Computed properties of Ga8SiGe3O4 (C2)

This crystal was derived from Al2SiO (I-42d; itself a constructed crystal) by replacing Al by Ga, then replacing 75% of the Si by Ge in an ordered pattern.

How was it computed?
Structure relaxed by r2SCAN in the program VASP.

Computing times, on virtual CPUs of a shared Intel Xeon server
Method | k-points | One run
r2SCAN (VASP) | 5×5×5 | 3.4 min on 16 CPUs
HSE06 (VASP) | 3×3×3 | 38 min on 16 CPUs
One run is the wall time to compute the 16-atom cell from scratch, at fixed geometry with those k-points, plus any analysis of its bands, orbitals and charges, which differs between methods.

The density of states is a broadened average over interpolated bands, and can be 20% or more from the value at the Fermi level itself.

Where are the atoms?
Monoclinic, C2 (No. 5), with a = 7.155 Å, b = 10.580 Å, c = 7.152 Å, β = 90.1°
O 4c (0.250, 0.2496, 0.750), 2a (0, 0.4997, 0), 2b (0, 0.0009, 1/2)
Ga 4c (0.028, 0.6254, 0.221), 4c (0.028, 0.1236, 0.725), 4c (0.276, 0.8766, 0.029), 4c (0.278, 0.3745, 0.528)
Ge 4c (0.249, 0.2501, 0.248), 2b (0, 0.5003, 1/2)
Si 2a (0, 0.9998, 0)

What does the calculation predict?
Method | Formation energy (eV/atom) | Volume per atom (Å³) | Density of states within 0.4 eV of E_F (states/eV per atom)
r2SCAN | −0.622 | 16.92 | 0.10

It has no band gap in r2SCAN, and the states at the Fermi level are mainly Ge p and Ga p. The machine-learned potential SevenNet-l3i5 has no result, as it relaxes the crystal to another structure.